Relaxed structures from a DFT study of interstitial Al in Al6Re (Cmcm)

They can include metastable forms and reference structures, such as a clean host or a free molecule. Learned potentials proposed many of the starting structures, and made any amorphous part.

A periodic cell (Al97Re16), relaxed in r2SCAN:
113
Lattice="0 13.1459 0 -7.59 6.573 -8.9986 -7.59 -6.573 8.9986" pbc="T T T"
Al -7.577 12.261 -8.118
Al -7.614 18.868 -8.091
Al -6.217 14.496 -6.852
Al -8.956 14.531 -6.771
Re -7.55 16.71 -6.771
Al -6.185 7.953 -6.731
Re -7.586 10.145 -6.746
Al -8.923 7.929 -6.642
Al -7.553 5.675 -5.399
Al -7.548 12.313 -5.424
Al -8.904 3.3 -4.507
Al -10.039 6.527 -4.511
Al -5.109 6.496 -4.52
Al -8.892 9.897 -4.486
Al -6.207 9.876 -4.538
Al -10.052 13.162 -4.521
Al -5.202 13.536 -4.466
Al -6.235 16.385 -4.522
Al -3.769 4.111 -3.609
Al -11.373 4.159 -3.608
Al -7.632 7.486 -3.634
Al -11.388 10.762 -3.622
Al -7.687 14.066 -3.597
Al -12.716 1.947 -2.259
Al -5.171 1.987 -2.258
Al -2.408 1.982 -2.251
Re -7.611 3.048 -2.259
Al -8.941 5.242 -2.263
Al -6.196 5.183 -2.26
Re -3.746 6.205 -2.254
Re -11.367 6.307 -2.259
Al -12.751 8.506 -2.263
Al -9.992 8.533 -2.258
Al -2.485 8.488 -2.258
Re -7.464 9.638 -2.258
Al -4.485 10.4 -2.311
Al -9.021 11.746 -2.265
Re -3.829 12.849 -2.262
Re -11.376 12.884 -2.256
Al -10.035 1.959 -2.249
Al -5.338 8.094 -2.236
Al -6.4 12.072 -2.185
Al -7.694 0.955 -0.871
Al -3.769 4.104 -0.912
Al -11.379 4.167 -0.901
Al -7.639 7.49 -0.875
Al -11.391 10.754 -0.903
Al -2.364 0.4 -0.059
Al -12.696 0.03 0.003
Al -10.052 -0.006 0.009
Al -5.189 0.398 -0.043
Al -6.229 3.244 0.008
Al -1.312 3.21 0.009
Al -13.835 3.26 -0.007
Al -8.902 3.326 -0.016
Al -10.038 6.525 -0.006
Al -5.111 6.485 0.013
Al -2.441 6.548 -0.014
Al -12.707 6.555 -0.009
Al -13.846 9.848 -0.029
Al -8.894 9.9 -0.029
Al -6.2 9.881 0.017
Al -1.34 9.87 -0.009
Al -3.725 11.397 0.018
Al -3.769 8.91 0.69
Al -11.356 8.882 0.786
Al -7.55 5.682 0.892
Al -7.533 12.29 0.887
Al -11.36 2.43 0.951
Al -3.779 2.515 1.054
Al -12.766 4.616 2.119
Al -9.95 4.605 2.12
Al -8.923 7.929 2.125
Re -3.768 0.229 2.17
Al -8.953 1.383 2.236
Re -3.776 6.853 2.225
Al -6.185 7.954 2.22
Re -7.588 10.143 2.234
Al -12.745 11.24 2.186
Al -9.986 11.243 2.221
Re -11.363 0.282 2.261
Al -6.218 1.348 2.332
Re -7.548 3.564 2.252
Al -5.154 4.664 2.304
Al -2.397 4.67 2.272
Re -11.357 6.802 2.315
Al -5.175 11.187 2.347
Al -2.363 11.18 2.342
Al -11.38 9.088 3.433
Al -3.776 9.01 3.522
Al -7.581 -0.878 3.59
Al -7.625 5.717 3.582
Al -3.769 2.304 3.703
Al -11.356 2.35 3.787
Al -11.289 4.852 4.42
Al -10.03 -0.013 4.501
Al -5.118 -0.032 4.489
Al -8.929 3.288 4.486
Al -6.257 3.281 4.511
Al -5.107 6.596 4.481
Al -9.953 7.003 4.546
Al -8.904 9.78 4.477
Al -6.245 9.85 4.492
Al -7.579 0.878 5.402
Al -7.492 7.447 5.419
Re -7.539 -3.549 6.743
Al -8.93 -1.395 6.738
Al -6.204 -1.344 6.744
Re -7.616 3.016 6.739
Al -9.051 5.168 6.731
Al -6.227 5.206 6.739
Al -7.499 -5.706 8.056
Al -7.583 0.884 8.082

A periodic cell (Al97Re16), relaxed in r2SCAN:
113
Lattice="0 13.1459 0 -7.59 6.573 -8.9986 -7.59 -6.573 8.9986" pbc="T T T"
Al -7.56 12.326 -8.089
Al -8.271 6.035 -6.744
Al -6.274 7.948 -6.741
Al -9.13 8.34 -6.74
Re -7.537 10.229 -6.74
Al -8.962 14.448 -6.74
Al -6.199 14.453 -6.74
Re -7.62 16.732 -6.741
Al -7.56 12.327 -5.391
Al -9.994 6.555 -4.464
Al -5.13 6.568 -4.489
Al -8.901 9.943 -4.474
Al -6.231 9.88 -4.498
Al -10.022 13.193 -4.475
Al -5.105 13.227 -4.475
Al -8.986 16.041 -4.53
Al -6.155 16.02 -4.543
Al -7.503 5.024 -4.442
Al -7.559 7.518 -3.79
Al -11.332 4.134 -3.586
Al -3.821 4.141 -3.578
Al -3.78 10.744 -3.597
Al -11.342 10.755 -3.596
Al -7.575 13.92 -3.431
Al -12.714 8.506 -2.357
Re -7.559 3.06 -2.314
Re -11.379 6.29 -2.251
Re -3.749 6.297 -2.253
Al -9.976 8.48 -2.265
Al -2.418 8.513 -2.334
Re -7.565 9.581 -2.259
Al -12.745 1.904 -2.237
Al -2.386 1.907 -2.216
Al -5.155 8.477 -2.246
Al -8.945 11.769 -2.182
Al -6.188 11.764 -2.216
Re -11.339 12.87 -2.229
Re -3.789 12.863 -2.232
Al -10.008 1.94 -2.149
Al -5.124 1.933 -2.125
Al -8.967 5.247 -2.128
Al -6.152 5.256 -2.13
Al -7.564 7.428 -0.956
Al -11.371 4.17 -0.887
Al -3.753 4.183 -0.886
Al -11.411 10.715 -0.904
Al -3.743 10.705 -0.898
Al -7.559 0.983 -0.782
Al -12.72 -0.004 0.006
Al -10.047 0.01 0.029
Al -13.821 3.307 0.016
Al -8.909 3.315 0.008
Al -6.24 3.336 0.006
Al -1.311 3.37 -0.008
Al -5.104 6.549 0.013
Al -10.037 6.593 0.008
Al -2.433 6.62 -0.007
Al -12.695 6.654 -0.007
Al -1.397 9.469 0.048
Al -8.898 9.835 -0.003
Al -6.253 9.856 -0.007
Al -15.092 11.596 -0.044
Al -5.094 13.108 0.03
Al -2.405 13.127 -0.019
Al -13.745 9.445 0.061
Al -11.371 2.408 0.918
Al -3.836 2.373 0.878
Al -7.577 5.699 0.905
Al -3.892 8.925 0.897
Al -11.287 8.991 0.939
Al -7.59 12.249 0.898
Re -3.666 0.223 2.258
Re -11.406 0.273 2.258
Al -6.193 1.329 2.258
Al -8.951 1.356 2.258
Re -7.568 3.555 2.258
Al -9.995 4.634 2.258
Al -5.142 4.619 2.258
Al -12.721 4.683 2.258
Al -2.397 4.678 2.258
Re -11.331 6.838 2.258
Re -3.811 6.813 2.258
Al -8.918 7.914 2.258
Al -6.236 7.902 2.259
Re -7.578 10.124 2.258
Al -2.602 10.934 2.263
Al -10.017 11.229 2.258
Al -12.842 11.266 2.258
Al -5.223 11.261 2.258
Al -7.591 -0.897 3.618
Al -11.371 2.407 3.599
Al -3.837 2.373 3.638
Al -7.577 5.698 3.612
Al -3.892 8.923 3.623
Al -11.287 8.992 3.576
Al -6.253 -3.289 4.523
Al -10.047 0.011 4.488
Al -5.094 -0.037 4.486
Al -8.908 3.313 4.508
Al -6.24 3.336 4.51
Al -5.104 6.548 4.503
Al -10.037 6.594 4.508
Al -8.898 9.834 4.519
Al -7.559 0.982 5.3
Al -7.564 7.428 5.472
Al -8.967 5.247 6.643
Al -6.152 5.256 6.645
Al -8.945 -1.377 6.698
Al -6.188 -1.382 6.732
Re -7.565 -3.565 6.776
Re -7.559 3.06 6.83
Al -7.576 0.774 7.948
Al -7.559 -5.627 8.307
